Relaxed structures from a DFT study of Cl substituting for Al at the coincidence interface of RuAl(110) with Ti-terminated TiN(111)

They can include metastable forms and reference structures, such as a clean host or a free molecule. Learned potentials proposed many of the starting structures, and made any amorphous part.

A periodic cell (Al77ClN63Ru78Ti84), relaxed in r2SCAN with the first 68 atoms held:
303
Lattice="-2.9827 8.4365 0 -17.8964 -4.2182 0 0.049 0.2962 22.4024" pbc="T T T"
N -12.57 -0.913 18.349
N -15.535 -0.338 18.343
N -14.607 4.693 18.337
N -14.542 -3.151 18.364
N -17.485 -2.55 18.403
N -9.612 -1.518 18.416
N -18.515 0.248 18.357
N -7.617 0.705 18.439
N -10.617 1.309 18.4
N -13.598 1.882 18.378
N -16.556 2.457 18.387
N -19.497 3.048 18.406
N -8.658 3.514 18.415
N -11.647 4.104 18.364
N -3.623 5.074 18.389
N -6.622 5.694 18.447
N -4.571 7.875 18.431
N -4.587 0.071 18.464
N -2.596 2.283 18.455
N -5.631 2.909 18.454
N -9.627 6.313 18.472
Ti -12.896 -2.577 19.523
Ti -15.791 -1.997 19.533
Ti -11.995 2.434 19.497
Ti -0.883 2.808 19.515
Ti -14.958 3.036 19.514
Ti -12.997 5.222 19.54
Ti -4.922 6.165 19.546
Ti -7.98 -0.923 19.558
Ti -10.929 -0.317 19.562
Ti -13.887 0.222 19.587
Ti -2.849 0.608 19.623
Ti -16.855 0.752 19.596
Ti -5.904 1.201 19.615
Ti -8.972 1.828 19.593
Ti -3.946 3.429 19.582
Ti -17.883 3.623 19.553
Ti -7.011 4.033 19.61
Ti -10.038 4.619 19.611
Ti -1.94 5.539 19.564
Ti -7.95 6.827 19.589
Ti -2.895 8.449 19.572
Ru -15.34 4.634 21.64
Ru -18.453 4.808 21.649
Ru -12.335 0.42 21.672
Ru -9.36 0.365 21.673
Ru -15.378 0.53 21.69
Ru -18.414 0.641 21.697
Ru -0.652 0.641 21.748
Ru -12.19 4.625 21.726
Ru -3.452 4.836 21.716
Ru -6.486 0.363 21.788
Ru -9.165 4.659 21.817
Ru -6.302 4.822 21.774
Al -10.859 -1.746 21.929
Al -13.932 -1.593 21.899
Al -17.003 -1.483 21.92
Ru -3.638 0.549 21.852
Al -13.752 2.548 21.922
Al -10.732 2.527 21.921
Al -16.845 2.63 21.941
Al -7.798 2.546 21.99
Al -4.996 2.647 22.024
Al -2.088 2.718 21.974
Al -19.919 2.755 21.967
Al -10.791 6.669 22.092
Al -4.99 6.977 22.1
Al -7.888 6.814 22.215
Al -16.951 -3.949 1.535
Ru -15.446 -1.876 1.534
Ru -12.426 -1.932 1.526
Al -16.929 0.249 1.517
Al -13.91 0.19 1.501
Al -10.914 0.159 1.518
Ru -15.396 2.311 1.544
Al -16.915 4.437 1.496
Al -13.891 4.383 1.511
Al -2.025 4.487 1.549
Ru -9.43 -1.959 1.601
Ru -18.443 -1.837 1.586
Al -7.962 0.177 1.607
Al -2.044 0.272 1.622
Ru -12.387 2.274 1.558
Ru -9.417 2.28 1.601
Ru -6.464 2.314 1.645
Ru -18.424 2.364 1.562
Ru -3.51 2.359 1.632
Al -10.888 4.368 1.601
Al -4.966 4.455 1.621
Ru -3.507 6.602 1.639
Al -5.017 0.222 1.675
Al -7.903 4.407 1.662
Ru -9.442 6.496 1.735
Ru -6.46 6.569 1.739
Al -13.924 -1.899 3.647
Ru -15.417 0.214 3.63
Ru -12.425 0.2 3.634
Ru -18.404 4.444 3.636
Ru -15.412 4.422 3.631
Al -16.921 -1.884 3.675
Al -10.935 -1.91 3.679
Ru -18.41 0.229 3.659
Ru -9.451 0.2 3.686
Ru -6.478 0.208 3.745
Ru -0.51 0.235 3.692
Al -19.889 2.34 3.724
Al -16.914 2.328 3.664
Al -13.918 2.311 3.669
Al -10.928 2.31 3.709
Al -2.007 2.337 3.74
Ru -12.429 4.409 3.67
Ru -9.441 4.419 3.732
Ru -3.485 4.451 3.709
Ru -3.494 0.229 3.75
Al -7.956 2.318 3.762
Al -4.979 2.331 3.775
Ru -6.455 4.437 3.75
Al -10.96 6.53 3.78
Al -7.957 6.543 3.835
Al -4.965 6.556 3.806
Al -13.929 0.214 5.737
Al -16.905 4.423 5.731
Ru -18.391 -1.913 5.82
Ru -15.421 -1.896 5.757
Ru -12.414 -1.874 5.764
Ru -9.464 -1.871 5.843
Al -16.896 0.199 5.75
Al -10.952 0.234 5.771
Al -7.963 0.233 5.827
Al -1.984 0.208 5.83
Ru -18.395 2.302 5.81
Ru -15.435 2.303 5.778
Ru -12.436 2.324 5.789
Ru -9.457 2.348 5.849
Al -19.876 4.421 5.77
Al -13.931 4.436 5.751
Al -10.962 4.445 5.804
Al -4.967 4.432 5.848
Al -1.991 4.416 5.794
Al -4.98 0.22 5.864
Ru -6.47 2.336 5.888
Ru -3.483 2.314 5.876
Al -7.969 4.446 5.852
Ru -6.463 6.545 5.903
Ru -3.468 6.53 5.864
Ru -9.466 6.557 5.895
Al -13.903 -1.988 7.736
Al -13.972 2.422 7.805
Al -16.857 -1.943 7.884
Al -10.951 -1.839 7.912
Ru -18.366 0.154 7.88
Ru -0.461 0.157 7.919
Ru -12.499 0.285 7.948
Ru -9.475 0.286 7.906
Al -16.914 2.292 7.895
Al -11.001 2.395 7.919
Ru -18.383 4.385 7.886
Ru -15.422 4.45 7.881
Ru -3.46 4.39 7.948
Ru -12.466 4.499 7.913
Ru -15.346 0.19 7.977
Ru -3.458 0.198 7.974
Ru -6.479 0.256 7.982
Al -19.862 2.261 7.965
Al -4.968 2.32 8.021
Al -1.951 2.269 7.973
Al -7.99 2.381 8
Ru -6.483 4.449 7.963
Ru -9.503 4.489 7.955
Al -4.95 6.509 8.002
Al -10.973 6.608 8.004
Al -7.977 6.571 8.017
Cl -13.895 0.053 9.779
Al -16.97 0.087 9.883
Al -10.907 0.402 9.878
Al -19.761 4.326 9.938
Al -1.937 4.293 9.946
Al -16.848 4.399 9.897
Al -14.038 4.525 9.931
Ru -15.206 -1.923 10.038
Al -1.856 0.09 9.989
Al -4.923 0.206 10.014
Al -7.982 0.366 9.984
Al -4.993 4.423 9.969
Al -11.115 4.515 9.998
Al -8.072 4.521 9.983
Ru -12.375 -1.716 10.137
Ru -12.693 2.415 10.08
Ru -18.212 -2.053 10.162
Ru -9.488 -1.76 10.243
Ru -18.408 2.225 10.2
Ru -15.555 2.257 10.155
Ru -9.613 2.466 10.183
Ru -3.43 6.406 10.215
Ru -6.46 6.523 10.222
Ru -9.503 6.635 10.24
Ru -3.385 2.239 10.263
Ru -6.491 2.422 10.271
Ti -13.899 0.231 12.149
Ti -12.932 -2.6 12.318
Ti -16.001 -1.984 12.287
Ti -11.806 2.42 12.291
Ti -1.041 2.831 12.341
Ti -14.828 3.02 12.315
Ti -17.891 3.627 12.335
Ti -12.863 5.221 12.326
Ti -1.999 5.737 12.349
Ti -4.982 6.303 12.317
Ti -7.95 6.832 12.326
Ti -7.925 -1.069 12.35
Ti -10.877 -0.464 12.378
Ti -3.061 0.616 12.379
Ti -16.901 0.905 12.396
Ti -5.958 1.193 12.388
Ti -8.84 1.824 12.378
Ti -3.953 3.431 12.358
Ti -6.88 4.016 12.396
Ti -9.842 4.617 12.416
Ti -3.055 8.469 12.4
N -14.258 -1.44 13.433
N -12.229 0.732 13.431
N -16.259 -3.662 13.457
N -11.238 -2.093 13.478
N -17.262 -0.817 13.48
N -9.242 0.129 13.501
N -1.368 1.172 13.51
N -15.199 1.353 13.466
N -4.312 1.769 13.547
N -18.22 1.985 13.531
N -10.193 2.946 13.542
N -13.176 3.532 13.495
N -2.339 4.009 13.508
N -16.204 4.14 13.468
N -5.281 4.596 13.523
N -8.239 5.171 13.533
N -11.219 5.742 13.516
N -6.284 -0.473 13.564
N -7.23 2.359 13.573
N -3.323 6.808 13.557
N -6.302 7.392 13.57
Ti -14.589 -3.142 14.64
Ti -15.559 -0.327 14.648
Ti -13.539 1.85 14.632
Ti -17.56 -2.517 14.684
Ti -9.576 -1.549 14.704
Ti -12.587 -0.93 14.657
Ti -18.567 0.301 14.706
Ti -7.617 0.672 14.74
Ti -10.554 1.278 14.698
Ti -2.643 2.297 14.718
Ti -16.543 2.5 14.689
Ti -19.524 3.117 14.706
Ti -11.565 4.085 14.721
Ti -14.565 4.698 14.684
Ti -3.64 5.133 14.715
Ti -6.616 5.709 14.723
Ti -9.576 6.293 14.732
Ti -4.632 7.932 14.747
Ti -4.642 0.084 14.768
Ti -5.606 2.892 14.757
Ti -8.572 3.497 14.762
N -12.907 -2.605 15.905
N -15.881 -2.002 15.917
N -10.924 -0.393 15.931
N -13.902 0.205 15.902
N -16.877 0.804 15.925
N -11.914 2.41 15.928
N -14.891 3.009 15.915
N -17.874 3.626 15.934
N -12.908 5.231 15.937
N -7.933 -0.992 15.98
N -2.971 0.624 15.991
N -5.948 1.224 16.006
N -8.929 1.819 15.977
N -0.976 2.823 15.953
N -3.964 3.43 15.981
N -6.943 4.042 15.997
N -9.925 4.639 15.979
N -1.971 5.637 15.957
N -4.957 6.249 15.986
N -7.935 6.848 16.004
N -2.965 8.454 15.959
Ti -14.214 -1.465 17.138
Ti -13.266 3.556 17.149
Ti -11.24 -2.056 17.173
Ti -17.205 -0.875 17.168
Ti -6.28 -0.45 17.24
Ti -9.281 0.163 17.215
Ti -12.261 0.757 17.175
Ti -1.29 1.141 17.227
Ti -15.221 1.343 17.184
Ti -18.198 1.922 17.2
Ti -7.273 2.354 17.236
Ti -10.272 2.962 17.19
Ti -2.313 3.94 17.207
Ti -16.231 4.162 17.158
Ti -5.304 4.565 17.237
Ti -19.193 4.759 17.192
Ti -11.269 5.779 17.221
Ti -3.27 6.754 17.214
Ti -6.265 7.377 17.245
Ti -4.267 1.754 17.271
Ti -8.295 5.192 17.258

A periodic cell (Al77ClN63Ru78Ti84), relaxed in r2SCAN with the first 68 atoms held:
303
Lattice="-2.9827 8.4365 0 -17.8964 -4.2182 0 0.049 0.2962 22.4024" pbc="T T T"
N -12.57 -0.913 18.349
N -15.535 -0.338 18.343
N -14.607 4.693 18.337
N -14.542 -3.151 18.364
N -17.485 -2.55 18.403
N -9.612 -1.518 18.416
N -18.515 0.248 18.357
N -7.617 0.705 18.439
N -10.617 1.309 18.4
N -13.598 1.882 18.378
N -16.556 2.457 18.387
N -19.497 3.048 18.406
N -8.658 3.514 18.415
N -11.647 4.104 18.364
N -3.623 5.074 18.389
N -6.622 5.694 18.447
N -4.571 7.875 18.431
N -4.587 0.071 18.464
N -2.596 2.283 18.455
N -5.631 2.909 18.454
N -9.627 6.313 18.472
Ti -12.896 -2.577 19.523
Ti -15.791 -1.997 19.533
Ti -11.995 2.434 19.497
Ti -0.883 2.808 19.515
Ti -14.958 3.036 19.514
Ti -12.997 5.222 19.54
Ti -4.922 6.165 19.546
Ti -7.98 -0.923 19.558
Ti -10.929 -0.317 19.562
Ti -13.887 0.222 19.587
Ti -2.849 0.608 19.623
Ti -16.855 0.752 19.596
Ti -5.904 1.201 19.615
Ti -8.972 1.828 19.593
Ti -3.946 3.429 19.582
Ti -17.883 3.623 19.553
Ti -7.011 4.033 19.61
Ti -10.038 4.619 19.611
Ti -1.94 5.539 19.564
Ti -7.95 6.827 19.589
Ti -2.895 8.449 19.572
Ru -15.34 4.634 21.64
Ru -18.453 4.808 21.649
Ru -12.335 0.42 21.672
Ru -9.36 0.365 21.673
Ru -15.378 0.53 21.69
Ru -18.414 0.641 21.697
Ru -0.652 0.641 21.748
Ru -12.19 4.625 21.726
Ru -3.452 4.836 21.716
Ru -6.486 0.363 21.788
Ru -9.165 4.659 21.817
Ru -6.302 4.822 21.774
Al -10.859 -1.746 21.929
Al -13.932 -1.593 21.899
Al -17.003 -1.483 21.92
Ru -3.638 0.549 21.852
Al -13.752 2.548 21.922
Al -10.732 2.527 21.921
Al -16.845 2.63 21.941
Al -7.798 2.546 21.99
Al -4.996 2.647 22.024
Al -2.088 2.718 21.974
Al -19.919 2.755 21.967
Al -10.791 6.669 22.092
Al -4.99 6.977 22.1
Al -7.888 6.814 22.215
Al -16.952 -3.963 1.533
Ru -15.446 -1.891 1.532
Ru -12.424 -1.948 1.523
Al -10.907 0.143 1.514
Al -16.929 0.235 1.513
Al -13.905 0.177 1.5
Ru -15.396 2.295 1.543
Al -16.915 4.422 1.489
Al -13.886 4.368 1.508
Al -2.029 4.472 1.545
Ru -9.428 -1.976 1.599
Ru -18.441 -1.852 1.588
Al -7.959 0.16 1.608
Al -2.044 0.257 1.624
Ru -18.424 2.348 1.562
Ru -12.382 2.258 1.557
Ru -9.414 2.263 1.6
Ru -6.462 2.297 1.646
Ru -3.509 2.342 1.633
Al -10.883 4.353 1.601
Al -4.965 4.44 1.623
Ru -3.507 6.587 1.638
Al -5.016 0.206 1.679
Al -7.902 4.392 1.665
Ru -9.438 6.479 1.731
Ru -6.458 6.552 1.739
Al -13.927 -1.93 3.635
Ru -18.414 0.201 3.649
Ru -15.414 0.184 3.621
Ru -12.415 0.167 3.629
Ru -18.404 4.413 3.631
Ru -15.412 4.392 3.62
Al -16.917 -1.913 3.68
Al -10.932 -1.945 3.675
Ru -9.446 0.166 3.686
Ru -6.474 0.18 3.75
Ru -0.508 0.208 3.693
Al -19.892 2.312 3.722
Al -16.911 2.296 3.663
Al -13.912 2.28 3.663
Al -10.922 2.277 3.714
Al -2.006 2.308 3.741
Ru -12.424 4.377 3.669
Ru -9.436 4.382 3.736
Ru -3.483 4.422 3.711
Ru -3.491 0.2 3.754
Al -7.952 2.286 3.764
Al -4.977 2.302 3.78
Ru -6.451 4.408 3.751
Al -10.945 6.495 3.769
Al -7.954 6.51 3.833
Al -4.963 6.526 3.809
Ru -12.433 -1.931 5.744
Al -16.916 0.161 5.716
Al -13.901 0.171 5.719
Al -16.905 4.38 5.729
Al -13.925 4.384 5.744
Ru -18.391 -1.954 5.822
Ru -15.406 -1.947 5.76
Ru -9.44 -1.914 5.82
Al -10.935 0.18 5.775
Al -7.963 0.186 5.84
Al -1.982 0.168 5.837
Ru -18.398 2.267 5.803
Ru -15.424 2.27 5.767
Ru -12.443 2.273 5.791
Al -19.875 4.383 5.771
Al -10.953 4.394 5.804
Al -7.963 4.394 5.849
Al -1.986 4.379 5.795
Al -4.974 0.18 5.869
Ru -9.444 2.278 5.859
Ru -6.465 2.292 5.895
Ru -3.476 2.277 5.879
Al -4.968 4.391 5.854
Ru -9.456 6.513 5.894
Ru -6.46 6.503 5.906
Ru -3.464 6.49 5.868
Al -10.959 -2.023 7.774
Al -13.881 -1.949 7.813
Ru -15.408 0.133 7.793
Al -16.854 -2.003 7.894
Ru -18.37 0.103 7.885
Ru -0.459 0.112 7.928
Ru -12.361 0.218 7.948
Al -16.919 2.235 7.893
Al -13.969 2.28 7.856
Al -10.997 2.38 7.878
Ru -18.373 4.345 7.875
Ru -15.431 4.365 7.864
Ru -12.461 4.417 7.919
Ru -3.456 4.352 7.948
Ru -9.492 0.23 8.04
Ru -6.481 0.205 7.984
Ru -3.459 0.154 7.982
Al -19.851 2.221 7.971
Al -1.949 2.223 7.983
Al -7.991 2.32 8.011
Al -4.962 2.276 8.017
Ru -9.484 4.429 7.955
Ru -6.491 4.399 7.977
Al -10.957 6.535 7.972
Al -7.973 6.52 8.024
Al -4.953 6.465 8.006
Cl -10.903 -0.098 9.802
Al -16.854 -0.002 9.839
Al -14.011 0.189 9.756
Al -19.744 4.272 9.941
Al -16.84 4.321 9.893
Al -14.035 4.423 9.913
Al -1.861 0.046 9.997
Al -4.922 0.165 10.021
Al -7.865 0.333 10.039
Al -1.924 4.252 9.95
Al -11.076 4.426 9.982
Al -8.11 4.413 10.006
Al -4.981 4.396 9.969
Ru -15.196 -2.018 10.064
Ru -12.378 -1.851 10.056
Ru -12.689 2.361 10.124
Ru -18.209 -2.092 10.177
Ru -9.431 -1.856 10.205
Ru -18.384 2.154 10.199
Ru -15.549 2.166 10.163
Ru -9.699 2.325 10.171
Ru -3.424 6.37 10.215
Ru -6.47 6.47 10.227
Ru -9.5 6.557 10.248
Ru -3.391 2.207 10.268
Ru -6.468 2.405 10.271
Ti -10.873 -0.359 12.225
Ti -12.944 -2.571 12.297
Ti -16.005 -1.979 12.287
Ti -11.824 2.476 12.32
Ti -1.037 2.833 12.344
Ti -14.838 3.038 12.309
Ti -17.902 3.64 12.344
Ti -12.883 5.257 12.315
Ti -2.001 5.742 12.342
Ti -4.983 6.305 12.318
Ti -7.95 6.832 12.33
Ti -7.924 -1.047 12.374
Ti -13.908 0.255 12.354
Ti -3.06 0.618 12.379
Ti -16.918 0.91 12.373
Ti -5.949 1.204 12.399
Ti -8.839 1.856 12.369
Ti -3.948 3.436 12.363
Ti -6.871 4.029 12.411
Ti -9.849 4.639 12.409
Ti -3.063 8.473 12.398
N -11.237 -2.037 13.445
N -14.268 -1.438 13.449
N -12.216 0.765 13.434
N -16.263 -3.651 13.461
N -17.266 -0.808 13.486
N -9.251 0.157 13.486
N -1.368 1.176 13.513
N -15.224 1.38 13.483
N -18.219 1.992 13.531
N -10.192 2.969 13.55
N -13.191 3.561 13.503
N -2.336 4.013 13.507
N -16.214 4.167 13.454
N -5.277 4.602 13.529
N -8.241 5.179 13.539
N -11.229 5.761 13.511
N -6.286 -0.463 13.564
N -4.306 1.773 13.554
N -7.227 2.371 13.579
N -3.323 6.814 13.558
N -6.302 7.395 13.572
Ti -14.587 -3.119 14.643
Ti -12.561 -0.917 14.649
Ti -17.562 -2.513 14.685
Ti -9.597 -1.525 14.677
Ti -15.576 -0.313 14.674
Ti -18.569 0.311 14.702
Ti -7.606 0.69 14.748
Ti -10.572 1.283 14.671
Ti -13.55 1.881 14.668
Ti -2.641 2.301 14.724
Ti -16.534 2.506 14.68
Ti -19.527 3.124 14.709
Ti -11.568 4.112 14.728
Ti -14.573 4.711 14.664
Ti -3.638 5.137 14.715
Ti -6.614 5.714 14.729
Ti -9.58 6.303 14.734
Ti -4.634 7.935 14.748
Ti -4.643 0.086 14.77
Ti -5.602 2.899 14.763
Ti -8.571 3.506 14.766
N -12.905 -2.592 15.902
N -15.884 -1.998 15.923
N -10.924 -0.381 15.923
N -13.901 0.213 15.909
N -16.881 0.814 15.929
N -11.912 2.422 15.932
N -14.895 3.028 15.915
N -17.876 3.633 15.933
N -12.913 5.251 15.928
N -7.939 -0.984 15.976
N -2.971 0.626 15.993
N -5.95 1.227 16.008
N -8.932 1.827 15.975
N -0.976 2.827 15.955
N -3.961 3.434 15.984
N -6.943 4.045 16.001
N -9.928 4.647 15.981
N -1.971 5.642 15.958
N -4.957 6.252 15.988
N -7.936 6.852 16.006
N -2.965 8.456 15.96
Ti -14.213 -1.46 17.145
Ti -13.267 3.564 17.149
Ti -11.242 -2.053 17.163
Ti -17.206 -0.874 17.168
Ti -6.282 -0.448 17.244
Ti -9.282 0.166 17.207
Ti -12.261 0.762 17.179
Ti -1.29 1.141 17.229
Ti -15.222 1.35 17.19
Ti -18.198 1.924 17.199
Ti -7.272 2.358 17.242
Ti -10.274 2.965 17.19
Ti -2.313 3.943 17.208
Ti -16.231 4.166 17.156
Ti -5.304 4.566 17.238
Ti -19.193 4.762 17.193
Ti -11.269 5.786 17.224
Ti -3.27 6.756 17.213
Ti -6.264 7.379 17.247
Ti -4.269 1.754 17.27
Ti -8.298 5.195 17.257

A periodic cell (Al77ClN63Ru78Ti84), relaxed in r2SCAN with the first 68 atoms held:
303
Lattice="-2.9827 8.4365 0 -17.8964 -4.2182 0 0.049 0.2962 22.4024" pbc="T T T"
N -12.57 -0.913 18.349
N -15.535 -0.338 18.343
N -14.607 4.693 18.337
N -14.542 -3.151 18.364
N -17.485 -2.55 18.403
N -9.612 -1.518 18.416
N -18.515 0.248 18.357
N -7.617 0.705 18.439
N -10.617 1.309 18.4
N -13.598 1.882 18.378
N -16.556 2.457 18.387
N -19.497 3.048 18.406
N -8.658 3.514 18.415
N -11.647 4.104 18.364
N -3.623 5.074 18.389
N -6.622 5.694 18.447
N -4.571 7.875 18.431
N -4.587 0.071 18.464
N -2.596 2.283 18.455
N -5.631 2.909 18.454
N -9.627 6.313 18.472
Ti -12.896 -2.577 19.523
Ti -15.791 -1.997 19.533
Ti -11.995 2.434 19.497
Ti -0.883 2.808 19.515
Ti -14.958 3.036 19.514
Ti -12.997 5.222 19.54
Ti -4.922 6.165 19.546
Ti -7.98 -0.923 19.558
Ti -10.929 -0.317 19.562
Ti -13.887 0.222 19.587
Ti -2.849 0.608 19.623
Ti -16.855 0.752 19.596
Ti -5.904 1.201 19.615
Ti -8.972 1.828 19.593
Ti -3.946 3.429 19.582
Ti -17.883 3.623 19.553
Ti -7.011 4.033 19.61
Ti -10.038 4.619 19.611
Ti -1.94 5.539 19.564
Ti -7.95 6.827 19.589
Ti -2.895 8.449 19.572
Ru -15.34 4.634 21.64
Ru -18.453 4.808 21.649
Ru -12.335 0.42 21.672
Ru -9.36 0.365 21.673
Ru -15.378 0.53 21.69
Ru -18.414 0.641 21.697
Ru -0.652 0.641 21.748
Ru -12.19 4.625 21.726
Ru -3.452 4.836 21.716
Ru -6.486 0.363 21.788
Ru -9.165 4.659 21.817
Ru -6.302 4.822 21.774
Al -10.859 -1.746 21.929
Al -13.932 -1.593 21.899
Al -17.003 -1.483 21.92
Ru -3.638 0.549 21.852
Al -13.752 2.548 21.922
Al -10.732 2.527 21.921
Al -16.845 2.63 21.941
Al -7.798 2.546 21.99
Al -4.996 2.647 22.024
Al -2.088 2.718 21.974
Al -19.919 2.755 21.967
Al -10.791 6.669 22.092
Al -4.99 6.977 22.1
Al -7.888 6.814 22.215
Al -16.955 -3.936 1.537
Ru -15.449 -1.862 1.536
Ru -12.425 -1.918 1.528
Al -13.913 0.201 1.501
Al -10.912 0.171 1.516
Al -16.935 0.261 1.512
Ru -15.398 2.324 1.538
Al -13.89 4.396 1.505
Al -16.92 4.451 1.493
Al -2.028 4.501 1.549
Ru -9.43 -1.945 1.602
Ru -18.443 -1.823 1.588
Al -7.958 0.19 1.603
Al -2.044 0.285 1.625
Ru -12.384 2.287 1.554
Ru -9.415 2.293 1.6
Ru -6.463 2.329 1.645
Ru -18.425 2.379 1.556
Ru -3.511 2.373 1.633
Al -10.885 4.38 1.599
Al -4.966 4.469 1.623
Ru -3.51 6.618 1.636
Al -5.017 0.235 1.676
Al -7.902 4.42 1.663
Ru -9.441 6.51 1.734
Ru -6.461 6.584 1.74
Al -13.927 -1.871 3.65
Ru -15.426 0.243 3.623
Ru -12.425 0.225 3.627
Al -13.91 2.338 3.647
Ru -18.408 4.475 3.638
Ru -15.412 4.451 3.619
Al -16.922 -1.854 3.69
Al -10.939 -1.883 3.686
Ru -9.445 0.222 3.678
Ru -6.477 0.233 3.747
Ru -18.415 0.259 3.658
Ru -0.512 0.27 3.697
Al -10.924 2.334 3.705
Al -19.902 2.372 3.711
Al -16.92 2.359 3.651
Al -2.008 2.366 3.744
Ru -12.426 4.437 3.663
Ru -9.439 4.442 3.733
Ru -3.487 4.477 3.712
Ru -3.495 0.255 3.752
Al -7.954 2.341 3.761
Al -4.98 2.356 3.779
Ru -6.456 4.462 3.752
Al -10.954 6.554 3.779
Al -7.956 6.569 3.837
Al -4.965 6.585 3.806
Al -16.918 0.25 5.75
Al -13.949 0.258 5.716
Al -10.931 0.265 5.743
Ru -15.417 2.36 5.736
Al -16.91 4.48 5.726
Al -13.929 4.482 5.745
Ru -18.403 -1.847 5.835
Ru -15.406 -1.843 5.776
Ru -12.428 -1.841 5.773
Ru -9.457 -1.842 5.837
Al -7.967 0.264 5.831
Al -1.985 0.257 5.831
Ru -18.416 2.344 5.785
Ru -12.442 2.375 5.775
Ru -9.453 2.382 5.848
Al -19.882 4.474 5.772
Al -10.957 4.481 5.804
Al -1.99 4.46 5.803
Al -4.977 0.257 5.868
Ru -6.474 2.368 5.891
Ru -3.486 2.355 5.881
Al -7.965 4.481 5.855
Al -4.97 4.468 5.852
Ru -9.464 6.592 5.897
Ru -6.462 6.583 5.906
Ru -3.473 6.572 5.865
Al -16.9 2.463 7.747
Al -13.895 -1.84 7.847
Ru -12.453 0.306 7.793
Al -13.978 2.392 7.825
Al -16.859 -1.941 7.858
Al -10.936 -1.799 7.913
Ru -15.499 0.234 7.936
Ru -0.473 0.212 7.928
Ru -9.472 0.324 7.918
Al -19.871 2.334 7.94
Al -10.998 2.432 7.916
Ru -18.38 4.455 7.888
Ru -15.408 4.513 7.864
Ru -12.466 4.521 7.907
Ru -18.357 0.205 8.019
Ru -3.453 0.24 7.983
Ru -6.478 0.29 7.982
Al -1.956 2.322 7.986
Al -7.991 2.415 8.011
Al -4.97 2.36 8.017
Ru -3.453 4.44 7.95
Ru -9.496 4.522 7.955
Ru -6.479 4.486 7.971
Al -10.975 6.64 8.003
Al -7.971 6.606 8.019
Al -4.951 6.555 8.009
Al -13.874 0.274 9.751
Al -11.025 0.44 9.838
Cl -16.958 0.567 9.787
Al -19.778 4.439 9.932
Al -16.837 4.482 9.88
Al -14.026 4.575 9.925
Al -4.93 0.227 10.013
Al -1.831 0.187 10.006
Al -7.98 0.399 9.991
Al -2.053 4.323 10.008
Al -8.071 4.549 9.987
Al -4.983 4.468 9.976
Al -11.098 4.569 9.988
Ru -18.16 -1.915 10.147
Ru -15.197 -1.907 10.094
Ru -12.345 -1.699 10.148
Ru -15.509 2.33 10.066
Ru -12.677 2.458 10.098
Ru -9.482 -1.708 10.246
Ru -18.433 2.308 10.186
Ru -9.631 2.479 10.193
Ru -3.419 6.493 10.215
Ru -6.445 6.564 10.227
Ru -9.495 6.665 10.238
Ru -3.415 2.249 10.266
Ru -6.481 2.457 10.276
Ti -16.924 0.792 12.211
Ti -12.939 -2.595 12.306
Ti -15.981 -2.025 12.307
Ti -7.93 -1.066 12.346
Ti -11.796 2.428 12.303
Ti -1.06 2.793 12.343
Ti -14.818 3.005 12.298
Ti -17.887 3.604 12.326
Ti -12.859 5.218 12.331
Ti -4.979 6.301 12.321
Ti -7.953 6.831 12.326
Ti -10.878 -0.47 12.359
Ti -13.881 0.206 12.351
Ti -3.076 0.603 12.393
Ti -5.966 1.188 12.39
Ti -8.845 1.824 12.379
Ti -3.963 3.423 12.372
Ti -6.882 4.012 12.395
Ti -9.842 4.616 12.419
Ti -1.99 5.709 12.372
Ti -3.051 8.447 12.402
N -12.205 0.732 13.447
N -15.229 1.332 13.44
N -16.198 4.121 13.447
N -11.233 -2.097 13.483
N -14.258 -1.472 13.464
N -17.261 -0.852 13.473
N -9.243 0.128 13.505
N -1.37 1.147 13.514
N -18.192 1.944 13.494
N -13.18 3.532 13.496
N -2.339 3.989 13.514
N -5.285 4.591 13.529
N -19.231 4.741 13.463
N -8.24 5.169 13.536
N -11.219 5.742 13.515
N -6.286 -0.474 13.568
N -4.319 1.762 13.555
N -7.234 2.358 13.575
N -10.191 2.946 13.55
N -3.319 6.789 13.56
N -6.305 7.384 13.576
Ti -14.579 -3.157 14.647
Ti -16.527 2.457 14.641
Ti -17.562 -2.545 14.687
Ti -9.572 -1.552 14.704
Ti -12.568 -0.942 14.682
Ti -15.575 -0.331 14.658
Ti -18.557 0.279 14.679
Ti -7.615 0.671 14.744
Ti -10.572 1.269 14.692
Ti -13.53 1.858 14.659
Ti -2.64 2.285 14.724
Ti -19.527 3.098 14.71
Ti -11.566 4.087 14.723
Ti -14.567 4.686 14.677
Ti -3.64 5.123 14.724
Ti -6.616 5.705 14.724
Ti -9.579 6.292 14.731
Ti -4.629 7.92 14.746
Ti -4.643 0.079 14.774
Ti -5.61 2.887 14.759
Ti -8.574 3.494 14.766
N -12.905 -2.616 15.91
N -15.882 -2.014 15.918
N -10.92 -0.395 15.937
N -13.905 0.2 15.907
N -16.879 0.795 15.915
N -11.913 2.409 15.934
N -14.899 3.001 15.907
N -17.869 3.609 15.925
N -12.91 5.229 15.937
N -7.934 -0.993 15.981
N -2.971 0.617 15.995
N -5.95 1.221 16.008
N -8.928 1.817 15.979
N -0.973 2.814 15.952
N -3.964 3.424 15.984
N -6.945 4.039 16
N -9.926 4.639 15.981
N -1.965 5.624 15.954
N -4.957 6.241 15.989
N -7.936 6.845 16.006
N -2.959 8.439 15.96
Ti -14.213 -1.471 17.144
Ti -13.266 3.554 17.148
Ti -11.241 -2.061 17.172
Ti -17.206 -0.879 17.161
Ti -6.282 -0.452 17.241
Ti -9.281 0.163 17.215
Ti -12.262 0.756 17.184
Ti -1.29 1.137 17.228
Ti -15.223 1.341 17.183
Ti -18.194 1.916 17.189
Ti -7.271 2.354 17.243
Ti -10.274 2.96 17.19
Ti -2.311 3.939 17.207
Ti -16.23 4.156 17.155
Ti -5.304 4.562 17.238
Ti -19.193 4.754 17.196
Ti -11.267 5.779 17.224
Ti -3.268 6.752 17.214
Ti -6.265 7.375 17.248
Ti -4.268 1.753 17.273
Ti -8.296 5.192 17.259
